Relaxed surfaces of LaNi2As2 (P4/nmm)

Miller indices refer to the conventional cell with roughly a = 4.2 Å, c = 9.4 Å. A slab's termination, or an adsorbate's site, needn't be the most stable one. Unless it was free, the lattice is the bulk crystal's, which may come from another functional.

A (112) slab with C added as an adsorbate (As16CLa8Ni16), relaxed in RPBE with the first 20 atoms held:
41
Lattice="6.0875 0 0 0 11.3485 0 0 0 24.7215" pbc="T T F"
As 0 9.802 6.787
As 1.582 2.34 6.866
As 4.506 2.34 6.866
Ni 0 4.052 6.96
La 3.044 10.861 7.291
La 3.044 5.227 7.402
Ni 1.274 8.04 7.738
Ni 4.814 8.04 7.738
Ni 0 0.701 7.813
As 0 6.083 8.053
Ni 3.044 2.468 8.866
As 3.044 8.291 9.263
As 1.527 0.774 9.7
As 4.56 0.774 9.7
La 0 3.523 9.78
Ni 1.585 6.401 9.922
Ni 4.502 6.401 9.922
La 0 9.357 10.011
As 3.044 4.484 10.382
Ni 3.044 10.378 10.546
Ni 0 0.869 11.713
As 0 6.742 11.852
Ni 1.5 4.844 12.247
Ni 4.587 4.843 12.247
La 3.044 1.901 12.277
La 3.044 7.69 12.472
As 1.517 10.464 12.524
As 4.57 10.464 12.525
As 0 2.998 12.842
Ni 0 8.768 13.363
As 3.043 5.058 14.219
Ni 3.043 10.5 14.418
Ni 1.767 3.128 14.803
Ni 4.32 3.128 14.803
La 0 5.947 14.891
La -0.001 0.378 14.984
C 0 3.213 15.048
Ni 3.043 7.128 15.258
As 1.467 8.848 15.362
As 4.619 8.847 15.36
As 3.044 1.305 15.519

A (112) slab with O added as an adsorbate (As16La8Ni16O), relaxed in RPBE with the first 20 atoms held:
41
Lattice="6.0875 0 0 0 11.3485 0 0 0 24.7215" pbc="T T F"
As 0 9.802 6.787
As 1.582 2.34 6.866
As 4.506 2.34 6.866
Ni 0 4.052 6.96
La 3.044 10.861 7.291
La 3.044 5.227 7.402
Ni 1.274 8.04 7.738
Ni 4.814 8.04 7.738
Ni 0 0.701 7.813
As 0 6.083 8.053
Ni 3.044 2.468 8.866
As 3.044 8.291 9.263
As 1.527 0.774 9.7
As 4.56 0.774 9.7
La 0 3.523 9.78
Ni 1.585 6.401 9.922
Ni 4.502 6.401 9.922
La 0 9.357 10.011
As 3.044 4.484 10.382
Ni 3.044 10.378 10.546
Ni 0 0.871 11.665
As 0 6.757 11.87
La 3.044 1.971 12.283
Ni 1.483 4.845 12.263
Ni 4.604 4.845 12.263
La 3.044 7.709 12.48
As 1.522 10.499 12.505
As 4.566 10.499 12.505
As 0 2.953 12.851
Ni 0 8.823 13.368
As 3.044 5.003 14.172
Ni 3.044 10.623 14.398
Ni 1.44 3.208 14.798
Ni 4.647 3.208 14.798
La 0 0.368 14.953
La 0 6.007 15.064
Ni 3.044 7.107 15.224
As 3.044 1.536 15.335
As 1.541 8.928 15.315
As 4.547 8.928 15.315
O 0 4.003 15.861

A (112) slab with O added as an adsorbate (As16La8Ni16O), relaxed in RPBE with the first 20 atoms held:
41
Lattice="6.0875 0 0 0 11.3485 0 0 0 24.7215" pbc="T T F"
As 0 9.802 6.787
As 1.582 2.34 6.866
As 4.506 2.34 6.866
Ni 0 4.052 6.96
La 3.044 10.861 7.291
La 3.044 5.227 7.402
Ni 1.274 8.04 7.738
Ni 4.814 8.04 7.738
Ni 0 0.701 7.813
As 0 6.083 8.053
Ni 3.044 2.468 8.866
As 3.044 8.291 9.263
As 1.527 0.774 9.7
As 4.56 0.774 9.7
La 0 3.523 9.78
Ni 1.585 6.401 9.922
Ni 4.502 6.401 9.922
La 0 9.357 10.011
As 3.044 4.484 10.382
Ni 3.044 10.378 10.546
Ni 0.002 0.894 11.67
As 0.017 6.786 11.859
La 3.053 1.914 12.201
Ni 1.42 4.863 12.235
Ni 4.655 4.894 12.325
La 3.058 7.754 12.466
As 1.505 10.502 12.497
As 4.596 10.489 12.518
As 0.007 2.97 12.948
Ni 0.036 8.776 13.385
As 3 5.161 14.071
Ni 4.308 3.227 14.44
Ni 3.023 10.667 14.351
Ni 1.77 3.213 14.463
La 0.037 0.436 14.937
La 0.03 5.987 15.135
As 4.545 9.054 15.22
As 1.684 8.843 15.26
As 3.063 1.493 15.434
Ni 3.254 7.064 15.563
O 4.554 6.094 16.479
